Relaxed point defects in TiTeSe3Li3Na (P212121)

Each is one defect in a periodic cell, named by the atoms that it adds and removes. Nearby atoms may have rearranged, and its site needn't be the most stable one. Unless it was free, the lattice is the bulk crystal's, which may come from another functional.

Se in place of one Na atom (Li24Na7Se25Te8Ti8, charge -1), loosely relaxed in r2SCAN+rVV10:
72
Lattice="0 8.5368 -6.9682 0 8.5368 6.9682 15.01 0 0" pbc="T T T"
Se 12.481 8.531 -6.678
Na 7.616 8.447 -5.15
Te 3.272 8.569 -4.383
Ti 1.229 10.603 -4.274
Li 1.152 6.657 -4.173
Li 12.467 8.709 -3.951
Se 13.623 6.397 -3.713
Se 13.915 10.835 -3.574
Se 2.342 4.369 -3.525
Te 9.988 12.61 -3.421
Se 6.528 10.604 -3.304
Se 6.275 6.252 -3.165
Se 9.911 8.53 -3.24
Li 4.753 4.118 -2.735
Li 4.768 12.6 -2.749
Li 8.747 6.392 -2.556
Li 5.271 8.53 -2.645
Se 1.436 8.789 -2.589
Ti 8.798 10.504 -2.523
Na 0.086 12.858 -1.763
Na 14.984 4.372 -1.731
Ti 6.231 14.767 -0.875
Li 6.279 2.225 -0.844
Ti 6.191 6.224 -0.783
Li 6.243 10.686 -0.726
Li 9.863 4.237 -0.614
Li 10.177 8.343 -0.604
Li 9.884 12.771 -0.603
Se 8.724 2.001 -0.192
Se 5.025 4.27 -0.094
Se 8.735 10.541 -0.13
Se 5.037 12.862 -0.108
Se 8.49 14.845 -0.056
Te 12.434 4.482 0.043
Se 8.468 6.296 0.007
Te 12.486 12.929 -0.034
Te 4.949 8.349 0.068
Se 0.879 15.049 0.087
Se 1.085 2.197 0.221
Se 0.982 6.365 0.17
Se 12.582 8.535 0.161
Li 2.163 8.594 0.326
Se 1.338 10.99 0.34
Li 2.51 4.293 0.733
Li 13.859 10.625 0.715
Li 13.676 2.184 0.889
Ti 13.719 6.582 0.864
Li 2.599 13.177 0.855
Ti 13.625 15.066 0.899
Na 7.378 4.136 1.782
Na 7.6 8.45 1.789
Na 7.376 12.74 1.777
Li 1.223 6.328 2.697
Li 12.33 8.72 2.725
Ti 1.287 10.899 2.689
Li 12.563 12.727 2.715
Li 12.605 4.344 2.822
Se 2.375 4.092 3.339
Se 13.727 6.569 3.271
Se 13.991 10.752 3.355
Te 2.422 8.703 3.519
Te 9.978 12.629 3.543
Se 6.484 10.604 3.578
Se 6.244 6.239 3.713
Se 9.91 8.543 3.68
Li 5.067 8.511 4.025
Li 8.744 6.378 4.326
Ti 8.763 10.509 4.383
Na 14.678 8.648 5.245
Li 10.15 8.353 6.309
Te 5.102 8.431 6.844
Li 2.33 8.592 6.828

Se in place of one Na atom (Li24Na7Se25Te8Ti8, charge -3), loosely relaxed in r2SCAN+rVV10:
72
Lattice="0 8.5368 -6.9682 0 8.5368 6.9682 15.01 0 0" pbc="T T T"
Li 2.386 8.505 -6.318
Na 7.563 8.421 -5.128
Ti 1.352 10.854 -4.467
Li 1.157 6.395 -4.328
Se 13.676 6.239 -3.953
Se 14.114 10.902 -3.786
Li 12.781 8.626 -3.675
Te 2.476 8.682 -3.542
Te 10.033 12.684 -3.524
Se 10.019 8.617 -3.389
Se 6.521 10.573 -3.359
Se 6.326 6.335 -3.224
Li 4.832 4.172 -2.792
Li 5.066 8.522 -2.732
Li 4.863 12.587 -2.744
Ti 8.836 10.549 -2.635
Li 8.844 6.483 -2.526
Na 0.223 12.899 -1.887
Na 0.053 4.44 -1.811
Se 13.647 8.513 -1.258
Li 1.118 8.616 -1.032
Li 11.153 8.845 -0.986
Li 6.17 2.166 -0.79
Ti 6.227 6.289 -0.818
Li 6.333 10.625 -0.787
Ti 6.251 14.757 -0.829
Li 9.971 12.853 -0.714
Li 9.916 4.27 -0.525
Se 8.843 10.638 -0.267
Se 5.04 4.309 -0.176
Te 12.599 12.777 -0.18
Se 8.634 2.083 -0.051
Se 5.131 12.788 -0.117
Te 12.523 4.536 -0.037
Se 8.455 6.267 -0.01
Se 8.521 14.848 -0.011
Se 1.042 14.98 0.047
Te 5.015 16.868 -0.016
Se 12.656 17.013 -0.012
Se 1.342 2.227 0.117
Se 1.023 6.397 0.073
Te 5.01 8.379 0.067
Se 1.327 10.906 0.2
Li 2.608 4.521 0.588
Li 13.802 2.168 0.663
Ti 13.588 6.857 0.711
Li 13.621 10.165 0.694
Li 2.668 13.003 0.731
Ti 13.711 14.973 0.688
Se 11.647 8.252 1.308
Na 7.324 4.182 1.747
Na 7.924 8.549 1.654
Na 7.476 12.737 1.809
Li 1.367 6.484 2.499
Ti 1.353 10.817 2.55
Li 12.602 12.536 2.578
Li 12.732 4.465 2.727
Se 2.545 4.254 3.218
Se 14.023 6.538 3.243
Se 2.442 12.838 3.305
Te 2.639 8.762 3.396
Se 14.108 10.674 3.396
Li 12.437 8.496 3.608
Se 6.486 10.628 3.6
Te 10.041 12.624 3.601
Se 6.287 6.227 3.76
Se 9.789 8.59 3.993
Li 5.184 8.5 4.107
Li 8.748 6.373 4.38
Ti 8.712 10.58 4.522
Na 0.131 8.568 5.174
Li 10.122 8.477 6.543

Se in place of one Na atom (Li24Na7Se25Te8Ti8, charge -2, atomic moments summing to 0.7 μB), loosely relaxed in r2SCAN+rVV10:
72
Lattice="0 8.5368 -6.9682 0 8.5368 6.9682 15.01 0 0" pbc="T T T"
Se 12.67 8.515 -6.887
Li 2.426 8.529 -6.247
Na 7.59 8.445 -5.221
Ti 1.338 10.855 -4.382
Li 1.229 6.382 -4.303
Se 13.759 6.348 -3.852
Li 12.599 8.655 -3.811
Se 14.102 10.841 -3.648
Te 2.466 8.684 -3.456
Te 10.047 12.645 -3.518
Se 9.947 8.577 -3.42
Se 6.512 10.593 -3.426
Se 6.299 6.308 -3.291
Li 4.881 4.122 -2.812
Li 5.094 8.516 -2.82
Li 4.885 12.632 -2.802
Li 8.791 6.411 -2.673
Ti 8.805 10.529 -2.661
Na 0.087 4.414 -1.769
Na 0.212 12.914 -1.804
Se 13.34 8.44 -1.081
Li 0.959 8.668 -1.028
Ti 6.24 6.294 -0.886
Ti 6.27 14.775 -0.878
Li 6.263 2.158 -0.832
Li 10.436 8.425 -0.83
Li 6.272 10.608 -0.841
Li 9.974 12.788 -0.704
Li 9.943 4.289 -0.63
Se 8.781 10.568 -0.282
Se 8.742 2.058 -0.154
Se 5.106 4.3 -0.193
Se 5.14 12.809 -0.175
Se 8.524 6.349 -0.118
Te 12.6 12.865 -0.088
Se 8.548 14.844 -0.073
Te 12.54 4.497 0.049
Te 4.961 8.329 -0.017
Te 5.032 16.894 -0.041
Se 1.014 6.431 0.1
Se 1.068 15.007 0.089
Se 1.333 2.243 0.199
Se 1.3 10.896 0.218
Li 2.665 4.506 0.645
Li 13.719 10.353 0.739
Li 2.695 12.992 0.721
Li 13.818 2.157 0.78
Ti 13.669 6.751 0.798
Ti 13.754 15.026 0.771
Se 11.814 8.467 1.224
Na 7.417 4.198 1.684
Na 7.704 8.493 1.685
Na 7.476 12.715 1.742
Li 1.337 6.476 2.565
Ti 1.382 10.809 2.58
Li 12.679 12.643 2.675
Li 12.73 4.401 2.829
Se 2.512 4.275 3.274
Se 13.952 6.547 3.29
Se 2.485 12.816 3.315
Te 2.629 8.741 3.401
Se 14.142 10.723 3.455
Te 10.086 12.629 3.521
Li 12.53 8.656 3.623
Se 6.533 10.605 3.555
Se 6.316 6.269 3.703
Se 9.909 8.561 3.8
Li 5.177 8.523 4.114
Li 8.789 6.379 4.325
Ti 8.79 10.543 4.418
Na 0.174 8.609 5.247
Li 10.18 8.418 6.406

Se in place of one Li atom (Li23Na8Se25Te8Ti8, charge +1), loosely relaxed in r2SCAN+rVV10:
72
Lattice="0 8.5368 -6.9682 0 8.5368 6.9682 15.01 0 0" pbc="T T T"
Se 12.453 8.578 -6.665
Li 2.391 8.672 -6.525
Na 7.592 8.361 -5.226
Ti 1.097 11.018 -4.452
Li 1.251 6.548 -4.398
Li 12.392 8.909 -4.047
Se 13.79 6.617 -3.653
Te 2.451 8.93 -3.708
Te 9.941 12.581 -3.548
Se 6.463 10.493 -3.403
Se 6.247 6.194 -3.289
Se 9.91 8.491 -3.327
Se 14.017 10.817 -3.219
Li 4.821 4.007 -2.867
Li 5.035 8.422 -2.879
Li 4.778 12.524 -2.761
Li 8.743 6.331 -2.68
Ti 8.745 10.445 -2.637
Na 0.187 4.608 -1.938
Na 0.029 8.644 -1.684
Na 0.091 12.904 -1.597
Li 6.261 2.028 -0.867
Ti 6.223 6.155 -0.911
Ti 6.172 14.697 -0.894
Li 6.235 10.577 -0.828
Li 10.088 8.313 -0.718
Li 9.867 12.739 -0.731
Li 9.831 4.103 -0.637
Se 8.72 1.894 -0.23
Se 5.087 4.177 -0.22
Se 8.737 10.493 -0.243
Se 5.061 12.73 -0.157
Se 8.498 6.223 -0.098
Se 8.451 14.772 -0.126
Se 1.869 2.797 0.05
Te 4.959 8.239 -0.046
Se 0.904 15.183 0.034
Te 5.002 16.825 -0.016
Te 12.745 4.16 0.126
Se 12.578 8.37 0.133
Te 12.445 13.07 0.051
Se 1.025 6.518 0.239
Se 1.248 10.797 0.235
Se 14.598 2.214 0.282
Li 2.638 13.048 0.617
Li 13.721 10.689 0.747
Li 2.434 8.629 0.803
Ti 13.662 15.179 0.926
Ti 13.784 6.529 0.966
Li 3.05 4.999 1.073
Na 7.318 4.092 1.741
Na 7.585 8.368 1.737
Na 7.429 12.644 1.704
Ti 1.248 10.908 2.611
Li 12.265 8.752 2.734
Li 12.611 12.916 2.837
Li 1.173 6.49 2.877
Li 12.598 4.202 3.083
Se 2.413 12.901 3.217
Se 13.662 6.544 3.319
Se 13.97 10.827 3.35
Se 2.323 4.334 3.458
Se 6.505 10.515 3.532
Se 9.903 8.448 3.629
Te 2.43 8.821 3.59
Te 10.035 12.562 3.552
Se 6.165 6.188 3.683
Li 5.087 8.462 4.129
Li 8.664 6.323 4.268
Ti 8.773 10.421 4.348
Na 14.641 8.601 5.125
Li 10.099 8.248 6.254

Se in place of one Li atom (Li23Na8Se25Te8Ti8, charge -1), loosely relaxed in r2SCAN+rVV10:
72
Lattice="0 8.5368 -6.9682 0 8.5368 6.9682 15.01 0 0" pbc="T T T"
Se 12.567 8.566 -6.845
Li 2.403 8.607 -6.373
Na 7.642 8.222 -5.267
Ti 1.262 10.875 -4.442
Li 1.222 6.471 -4.344
Li 12.357 8.764 -4.21
Se 13.748 6.569 -3.751
Te 9.931 12.58 -3.66
Te 2.504 8.764 -3.556
Se 14.004 10.807 -3.599
Se 6.596 10.378 -3.539
Se 6.366 6.219 -3.284
Se 10.001 8.418 -3.328
Te 10.186 4.03 -3.207
Li 4.892 4.082 -2.959
Li 5.135 8.438 -2.923
Ti 8.806 10.403 -2.722
Li 8.814 6.316 -2.578
Na 0.038 4.406 -1.778
Na 14.914 8.687 -1.766
Na 0.181 12.933 -1.793
Se 4.283 12.789 -1.376
Li 6.137 10.882 -0.969
Ti 6.039 14.597 -1.002
Ti 6.217 6.228 -0.904
Li 9.901 12.749 -0.894
Li 6.284 2.083 -0.822
Li 10.156 8.329 -0.705
Li 9.83 4.134 -0.355
Se 5.035 4.245 -0.305
Se 8.755 10.514 -0.33
Se 8.75 1.833 -0.161
Se 8.424 14.697 -0.229
Te 5.02 8.39 -0.13
Te 5.003 16.814 -0.077
Te 12.518 4.518 0.033
Se 8.459 6.273 -0.035
Se 0.993 6.553 0.034
Te 12.494 13.014 -0.048
Se 1.207 2.291 0.134
Se 0.975 15.081 0.054
Se 12.584 8.57 0.155
Se 1.237 10.845 0.208
Li 2.642 4.469 0.564
Li 2.428 8.616 0.618
Li 2.679 13.054 0.698
Li 13.744 2.184 0.796
Li 13.768 10.716 0.797
Se 5.308 12.861 0.788
Ti 13.708 15.14 0.827
Ti 13.742 6.613 0.863
Na 7.59 8.462 1.737
Na 7.954 12.579 1.709
Na 7.037 4.211 1.884
Li 1.273 6.478 2.605
Ti 1.281 10.875 2.595
Li 12.649 12.853 2.741
Li 12.358 8.755 2.784
Li 12.598 4.355 2.861
Se 2.41 4.295 3.151
Se 13.797 6.591 3.253
Te 2.535 8.786 3.429
Se 14.01 10.784 3.368
Se 2.349 12.852 3.357
Se 6.248 6.4 3.59
Se 9.967 8.478 3.641
Se 6.631 10.606 3.58
Li 5.176 8.569 4.131
Li 8.659 6.37 4.231
Ti 8.867 10.433 4.435
Na 14.924 8.679 5.204
Li 10.117 8.155 6.261

Se in place of one Li atom (Li23Na8Se25Te8Ti8, charge -3), relaxed in r2SCAN+rVV10:
72
Lattice="0 8.5368 -6.9682 0 8.5368 6.9682 15.01 0 0" pbc="T T T"
Se 12.53 8.465 -6.888
Li 2.375 8.549 -6.427
Na 7.575 8.182 -5.245
Ti 1.09 10.758 -4.569
Li 1.272 6.384 -4.445
Li 12.321 8.644 -4.26
Se 13.767 6.48 -3.809
Se 13.847 10.712 -3.655
Te 2.447 8.727 -3.611
Se 6.584 10.408 -3.478
Li 5.095 4.227 -3.289
Se 9.983 8.433 -3.328
Te 10.224 4.124 -3.06
Se 6.34 6.475 -3.123
Li 5.027 8.609 -2.727
Ti 8.801 10.435 -2.704
Li 8.769 6.375 -2.501
Na 0.025 4.378 -1.851
Na 14.881 8.642 -1.839
Na 0.278 12.814 -1.809
Se 4.208 13.04 -1.787
Li 5.909 11.197 -0.853
Li 9.895 12.799 -0.922
Ti 5.923 14.488 -0.91
Ti 6.199 6.332 -0.78
Li 6.287 2.093 -0.718
Li 10.137 8.355 -0.722
Se 5.021 4.294 -0.284
Se 8.811 10.537 -0.32
Se 8.494 14.707 -0.178
Li 9.759 4.176 -0.131
Te 12.52 12.912 -0.116
Se 8.784 1.833 -0.049
Se 1.059 2.165 -0.007
Te 12.498 4.493 0.021
Se 8.473 6.355 0.041
Se 0.978 6.531 -0.037
Te 5.047 8.54 0.032
Se 0.95 15.025 -0.023
Te 4.961 16.816 -0.023
Se 12.579 8.556 0.116
Se 1.275 10.79 0.164
Li 2.562 4.309 0.413
Li 3.212 12.773 0.507
Li 2.429 8.568 0.59
Li 13.612 2.108 0.723
Ti 13.741 6.598 0.831
Li 13.819 10.666 0.757
Ti 13.713 15.054 0.766
Se 5.61 12.91 1.102
Na 8.181 12.585 1.738
Na 7.657 8.524 1.844
Na 6.764 4.326 2.087
Li 1.261 6.476 2.541
Ti 1.306 10.85 2.555
Li 12.393 8.75 2.743
Li 12.599 12.79 2.676
Se 2.139 4.206 2.919
Li 12.573 4.334 2.867
Se 13.79 6.578 3.222
Te 9.895 4.072 3.281
Se 14.01 10.762 3.314
Se 2.388 12.797 3.341
Te 2.541 8.734 3.41
Se 6.465 6.58 3.678
Se 10.079 8.56 3.718
Se 6.723 10.617 3.707
Li 5.203 8.585 4.227
Li 8.767 6.439 4.332
Ti 8.936 10.481 4.548
Na 14.886 8.625 5.155
Li 10.062 8.135 6.337

Se in place of one Li atom (Li23Na8Se25Te8Ti8, charge +2, atomic moments summing to 0.6 μB), loosely relaxed in r2SCAN+rVV10:
72
Lattice="0 8.5368 -6.9682 0 8.5368 6.9682 15.01 0 0" pbc="T T T"
Te 4.906 8.281 -6.754
Se 12.457 8.711 -6.681
Na 7.639 8.287 -5.091
Ti 1.224 11.161 -4.651
Li 1.281 6.641 -4.565
Te 2.736 8.972 -4.196
Li 12.392 8.962 -4.063
Se 13.861 6.738 -3.725
Se 14.229 10.794 -3.353
Te 9.965 12.49 -3.442
Se 6.483 10.411 -3.288
Se 6.264 6.101 -3.222
Se 9.939 8.406 -3.233
Li 4.783 3.93 -2.836
Li 5.072 8.331 -2.765
Li 4.777 12.426 -2.681
Li 8.774 6.218 -2.608
Ti 8.774 10.36 -2.535
Na 0.19 4.769 -2.024
Na 0.058 8.684 -1.684
Na 0.087 12.956 -1.685
Ti 6.241 6.04 -0.851
Li 6.266 1.96 -0.769
Li 6.246 10.452 -0.722
Ti 6.101 14.609 -0.739
Li 10.085 8.212 -0.632
Li 9.846 12.651 -0.616
Li 9.838 3.968 -0.547
Se 5.083 4.079 -0.158
Se 8.704 1.769 -0.141
Se 1.935 3.049 -0.099
Se 8.741 10.392 -0.14
Se 5.045 12.615 -0.056
Se 0.87 15.273 -0.111
Te 12.783 4.229 0.022
Se 8.499 6.104 -0.015
Te 12.427 13.182 0.001
Se 8.371 14.684 -0.009
Te 4.919 8.098 0.056
Se 12.585 8.458 0.084
Se 14.695 2.356 0.161
Se 1.019 6.614 0.239
Se 1.243 10.859 0.196
Li 2.601 13.123 0.546
Li 13.693 10.792 0.699
Li 2.416 8.707 0.841
Ti 13.661 15.295 0.85
Ti 13.767 6.603 0.922
Li 3.268 5.36 1.082
Na 7.339 3.987 1.821
Na 7.574 8.265 1.816
Na 7.43 12.508 1.808
Ti 1.211 11.023 2.572
Li 12.138 8.815 2.653
Li 12.561 13.068 2.801
Li 1.117 6.545 2.878
Li 12.623 4.15 2.995
Se 2.415 13.002 3.147
Se 13.59 6.557 3.266
Se 13.941 10.967 3.288
Se 2.395 4.426 3.379
Te 2.345 8.906 3.63
Se 6.476 10.401 3.641
Te 10.04 12.421 3.625
Se 9.868 8.326 3.715
Se 6.095 6.144 3.849
Li 4.98 8.418 4.179
Li 8.617 6.216 4.382
Ti 8.759 10.306 4.436
Na 14.421 8.689 5.022
Li 10.128 8.13 6.334
Li 2.311 8.839 6.551

Se in place of one Ti atom (Li24Na8Se25Te8Ti7, charge -2), loosely relaxed in r2SCAN+rVV10:
72
Lattice="0 8.5368 -6.9682 0 8.5368 6.9682 15.01 0 0" pbc="T T T"
Se 12.661 8.677 -6.781
Li 2.248 8.853 -6.182
Na 7.533 8.422 -5.185
Li 1.161 6.412 -4.378
Li 12.337 8.792 -4.206
Se 13.696 6.549 -3.738
Se 1.276 10.865 -3.558
Te 9.956 12.612 -3.455
Te 2.542 8.496 -3.384
Se 6.477 10.569 -3.358
Se 9.868 8.521 -3.328
Se 6.25 6.241 -3.219
Se 13.617 10.744 -3.25
Li 4.744 4.071 -2.722
Li 5.116 8.499 -2.724
Li 4.862 12.647 -2.73
Li 8.74 6.355 -2.635
Ti 8.76 10.492 -2.587
Na 0.133 4.3 -1.786
Na 0.14 12.931 -1.785
Na 14.823 8.62 -1.749
Li 6.228 2.09 -0.784
Ti 6.252 6.204 -0.828
Li 6.255 10.636 -0.777
Ti 6.24 14.782 -0.823
Li 10.151 8.323 -0.71
Li 9.977 4.199 -0.583
Li 9.868 12.762 -0.642
Se 1.401 2.252 -0.403
Se 8.733 1.984 -0.165
Se 8.745 10.512 -0.192
Se 5.1 4.268 -0.125
Se 8.543 6.268 -0.059
Se 5.125 12.8 -0.115
Se 0.898 6.492 0.037
Te 12.459 13.084 -0.041
Se 8.519 14.852 -0.015
Te 4.942 16.849 0.002
Te 12.586 4.326 0.086
Te 5.074 8.309 0.068
Se 0.957 15.109 0.056
Se 12.508 8.512 0.169
Se 1.252 10.845 0.171
Li 2.356 8.56 0.458
Li 2.618 13.058 0.587
Li 13.754 10.715 0.67
Li 2.503 4.071 0.788
Ti 13.7 15.189 0.837
Ti 13.674 6.543 0.864
Li 14.455 2.194 1.151
Na 7.364 4.165 1.768
Na 7.654 8.386 1.814
Na 7.394 12.696 1.793
Li 1.214 6.42 2.572
Ti 1.3 10.847 2.559
Li 12.626 12.848 2.726
Li 12.391 8.747 2.762
Li 12.618 4.292 2.866
Se 13.986 10.781 3.234
Se 2.449 12.854 3.159
Se 2.621 4.524 3.307
Se 13.748 6.567 3.261
Te 2.541 8.704 3.256
Te 10.023 12.595 3.546
Se 6.515 10.549 3.615
Se 9.957 8.531 3.718
Se 6.308 6.279 3.759
Li 5.062 8.477 4.168
Li 8.771 6.393 4.389
Ti 8.785 10.484 4.416
Na 14.984 8.788 5.217
Li 10.248 8.364 6.366

Se in place of one Ti atom (Li24Na8Se25Te8Ti7, charge -4), loosely relaxed in r2SCAN+rVV10:
72
Lattice="0 8.5368 -6.9682 0 8.5368 6.9682 15.01 0 0" pbc="T T T"
Li 2.228 9.064 -5.72
Na 7.514 8.349 -5.177
Li 1.094 6.423 -4.4
Li 12.312 8.886 -4.287
Se 13.61 6.566 -3.815
Te 9.902 12.617 -3.478
Se 9.861 8.465 -3.351
Se 6.512 10.479 -3.396
Se 13.596 10.757 -3.445
Se 2.732 11.086 -3.302
Se 6.297 6.157 -3.223
Te 2.525 8.229 -3.107
Li 5.086 8.407 -2.761
Li 4.662 4.079 -2.72
Li 4.721 12.523 -2.724
Li 8.766 6.3 -2.635
Ti 8.774 10.456 -2.614
Na 0.31 12.659 -2.265
Na 14.723 8.749 -1.943
Na 0.238 4.279 -1.741
Li 6.176 2.027 -0.785
Ti 6.266 6.138 -0.832
Li 6.225 10.589 -0.841
Ti 6.225 14.732 -0.83
Li 10.103 8.304 -0.739
Li 9.883 12.724 -0.653
Li 9.943 4.137 -0.593
Se 8.691 1.933 -0.172
Se 1.393 2.317 -0.163
Se 8.717 10.485 -0.209
Te 12.48 13.088 -0.152
Se 5.073 4.218 -0.114
Se 8.561 6.215 -0.055
Li 2.339 8.625 -0.057
Se 5.148 12.742 -0.091
Te 12.529 4.356 -0.029
Se 0.746 6.607 -0.034
Se 1.155 10.912 0.015
Se 8.513 14.81 0.01
Te 4.88 16.787 0.012
Se 12.622 0.162 0.066
Te 5.115 8.265 0.087
Se 0.938 15.196 0.059
Se 12.392 8.605 0.161
Li 2.552 13.123 0.372
Li 13.701 10.745 0.608
Ti 13.552 6.6 0.795
Ti 13.672 15.218 0.758
Li 14.325 2.223 1.165
Li 2.619 3.717 1.443
Na 7.311 4.131 1.785
Na 7.675 8.344 1.819
Na 7.379 12.615 1.783
Li 1.095 6.586 2.446
Ti 1.248 10.919 2.393
Li 12.618 12.861 2.629
Li 12.567 4.25 2.787
Li 12.396 8.787 2.757
Se 2.435 12.875 3.049
Te 2.546 8.819 3.103
Se 13.654 6.587 3.192
Se 13.967 10.816 3.222
Te 10.007 12.526 3.527
Se 2.721 5.229 3.576
Se 6.479 10.479 3.619
Se 9.945 8.503 3.717
Se 6.384 6.249 3.764
Li 4.964 8.348 4.16
Li 8.786 6.375 4.435
Ti 8.751 10.441 4.409
Na 0.134 8.878 5.231
Li 10.224 8.32 6.363

Se in place of one Ti atom (Li24Na8Se25Te8Ti7, charge -1, atomic moments summing to 0.6 μB), relaxed in r2SCAN+rVV10:
72
Lattice="0 8.5368 -6.9682 0 8.5368 6.9682 15.01 0 0" pbc="T T T"
Se 12.625 8.639 -6.792
Li 2.306 8.71 -6.183
Na 7.564 8.432 -5.178
Li 1.156 6.392 -4.353
Li 12.321 8.754 -4.195
Se 1.312 10.844 -3.851
Se 13.697 6.536 -3.739
Se 6.492 10.576 -3.357
Te 9.98 12.609 -3.446
Te 2.524 8.512 -3.335
Se 9.891 8.519 -3.304
Se 13.733 10.744 -3.347
Se 6.247 6.254 -3.227
Li 4.795 4.07 -2.758
Li 5.143 8.518 -2.743
Li 4.891 12.622 -2.723
Li 8.739 6.358 -2.633
Ti 8.776 10.491 -2.575
Na 14.816 8.59 -1.754
Na 0.139 12.959 -1.816
Na 0.13 4.283 -1.744
Li 6.245 2.094 -0.788
Ti 6.237 6.211 -0.836
Li 6.272 10.64 -0.77
Ti 6.234 14.778 -0.819
Li 10.154 8.318 -0.686
Li 9.939 4.213 -0.601
Li 9.876 12.767 -0.627
Se 8.741 1.987 -0.175
Se 8.762 10.512 -0.184
Se 1.334 2.253 -0.111
Se 5.081 4.26 -0.141
Se 8.52 6.276 -0.057
Se 5.118 12.797 -0.108
Te 12.494 13.057 -0.051
Se 8.51 14.85 -0.022
Te 4.956 16.859 0.013
Te 12.549 4.379 0.074
Se 0.943 6.482 0.053
Te 5.047 8.328 0.062
Se 1.256 10.847 0.115
Se 0.977 15.096 0.071
Se 12.542 8.517 0.171
Li 2.359 8.573 0.484
Li 2.638 13.053 0.605
Li 2.585 4.267 0.741
Li 13.76 10.71 0.687
Ti 13.705 15.167 0.839
Ti 13.7 6.55 0.871
Li 14.078 2.158 0.999
Na 7.372 4.161 1.764
Na 7.644 8.394 1.813
Na 7.409 12.694 1.787
Ti 1.286 10.867 2.508
Li 1.228 6.444 2.598
Li 12.615 12.834 2.733
Li 12.376 8.744 2.779
Li 12.622 4.314 2.868
Se 2.43 12.835 3.22
Se 2.605 4.497 3.341
Se 13.767 6.572 3.262
Te 2.515 8.747 3.328
Se 14.012 10.782 3.273
Te 10.024 12.597 3.543
Se 6.517 10.554 3.61
Se 9.951 8.53 3.712
Se 6.289 6.272 3.763
Li 5.077 8.489 4.172
Li 8.764 6.387 4.379
Ti 8.792 10.492 4.406
Na 14.981 8.773 5.248
Li 10.207 8.357 6.348

Se in place of one Ti atom (Li24Na8Se25Te8Ti7, charge -3, atomic moments summing to 0.6 μB), loosely relaxed in r2SCAN+rVV10:
72
Lattice="0 8.5368 -6.9682 0 8.5368 6.9682 15.01 0 0" pbc="T T T"
Li 2.195 9.003 -5.908
Na 7.538 8.366 -5.155
Li 1.103 6.447 -4.413
Li 12.342 8.943 -4.257
Se 13.631 6.568 -3.81
Se 3.03 11.031 -3.622
Se 13.731 10.779 -3.451
Te 9.926 12.61 -3.464
Se 6.559 10.474 -3.36
Se 9.894 8.453 -3.33
Se 6.253 6.165 -3.211
Te 2.466 8.408 -3.125
Li 5.091 8.423 -2.751
Li 4.681 4.038 -2.713
Li 4.82 12.591 -2.676
Li 8.742 6.302 -2.633
Ti 8.817 10.443 -2.592
Na 0.08 12.825 -2.054
Na 14.659 8.71 -1.894
Na 0.178 4.298 -1.789
Li 6.185 2.038 -0.763
Ti 6.239 6.146 -0.821
Li 6.263 10.587 -0.81
Ti 6.215 14.744 -0.797
Li 10.117 8.274 -0.719
Li 9.929 4.144 -0.588
Li 9.873 12.727 -0.647
Se 1.348 2.291 -0.287
Se 8.696 1.933 -0.166
Se 8.746 10.476 -0.192
Se 5.059 4.224 -0.099
Se 5.142 12.748 -0.085
Te 12.465 13.106 -0.113
Te 12.521 4.376 -0.024
Se 8.529 6.211 -0.05
Se 0.771 6.576 -0.044
Se 1.215 10.92 0.021
Se 8.5 14.814 0.007
Se 0.93 15.183 0.047
Te 4.881 16.799 0.047
Se 12.621 0.151 0.092
Te 5.093 8.266 0.072
Li 2.325 8.61 0.113
Se 12.422 8.594 0.162
Li 2.569 13.14 0.425
Li 13.731 10.752 0.596
Ti 13.568 6.586 0.791
Ti 13.666 15.217 0.772
Li 14.325 2.223 1.113
Li 2.574 3.813 1.164
Na 7.323 4.119 1.798
Na 7.646 8.357 1.81
Na 7.389 12.622 1.798
Li 1.091 6.528 2.437
Ti 1.292 10.902 2.403
Li 12.612 12.857 2.657
Li 12.586 4.219 2.787
Li 12.377 8.786 2.753
Te 2.531 8.765 3.109
Se 2.436 12.884 3.069
Se 13.663 6.586 3.182
Se 14.014 10.809 3.176
Te 10.005 12.524 3.541
Se 2.58 4.965 3.611
Se 6.474 10.493 3.634
Se 9.929 8.495 3.718
Se 6.311 6.25 3.791
Li 4.984 8.413 4.193
Li 8.757 6.36 4.415
Ti 8.749 10.438 4.417
Na 0.067 8.832 5.192
Li 10.22 8.319 6.363

Te in place of one Na atom (Li24Na7Se24Te9Ti8, charge +1), loosely relaxed in r2SCAN+rVV10:
72
Lattice="0 8.5368 -6.9682 0 8.5368 6.9682 15.01 0 0" pbc="T T T"
Li 2.339 8.599 -6.54
Na 7.638 8.411 -5.197
Ti 1.288 10.945 -4.488
Li 0.947 6.46 -4.288
Li 12.192 8.498 -4.329
Se 13.429 6.264 -3.977
Se 14.072 10.686 -3.584
Te 2.435 8.762 -3.522
Te 9.929 12.57 -3.495
Se 6.444 10.545 -3.363
Se 2.336 4.542 -3.313
Se 9.877 8.509 -3.298
Se 6.231 6.211 -3.248
Li 4.833 4.021 -2.765
Li 5.14 8.449 -2.765
Li 8.724 6.339 -2.659
Li 4.829 12.612 -2.749
Ti 8.727 10.475 -2.589
Na 14.742 4.503 -1.839
Te 0.05 8.689 -1.786
Na 0.482 12.871 -1.672
Ti 6.214 6.178 -0.862
Li 6.298 2.048 -0.809
Li 6.225 10.597 -0.772
Ti 6.222 14.754 -0.816
Li 9.898 4.203 -0.65
Li 10.104 8.319 -0.709
Li 9.924 12.727 -0.657
Te 12.656 12.806 -0.378
Se 8.777 1.946 -0.233
Se 5.122 4.186 -0.159
Se 8.735 10.498 -0.203
Se 8.482 6.267 -0.077
Se 5.094 12.786 -0.125
Se 8.51 14.799 -0.069
Se 0.938 6.674 0.039
Te 4.951 8.261 0.002
Se 12.518 17.011 0.038
Se 1.158 2.328 0.136
Se 12.636 8.569 0.078
Se 0.974 15.082 0.104
Te 4.997 16.858 0.111
Te 12.469 4.44 0.28
Li 2.694 4.46 0.428
Se 1.645 11.159 0.461
Li 14.133 10.645 0.68
Ti 13.643 14.994 0.664
Li 13.672 2.03 0.782
Li 2.431 8.786 0.809
Ti 13.669 6.598 0.934
Li 2.876 13.352 1.058
Na 7.422 12.649 1.742
Na 7.359 4.127 1.751
Na 7.563 8.389 1.762
Li 12.46 12.572 2.373
Li 1.3 6.635 2.71
Li 12.337 8.885 2.823
Ti 1.385 11.064 2.78
Se 2.443 4.374 3.107
Li 12.602 4.441 3.254
Se 13.808 6.701 3.286
Se 14.049 10.822 3.296
Te 10.029 12.587 3.519
Se 9.917 8.485 3.602
Te 2.532 8.888 3.622
Se 6.511 10.537 3.583
Se 6.211 6.251 3.766
Li 5.126 8.501 4.236
Li 8.711 6.349 4.314
Ti 8.795 10.454 4.347
Na 14.857 8.72 5.205
Li 10.106 8.288 6.225
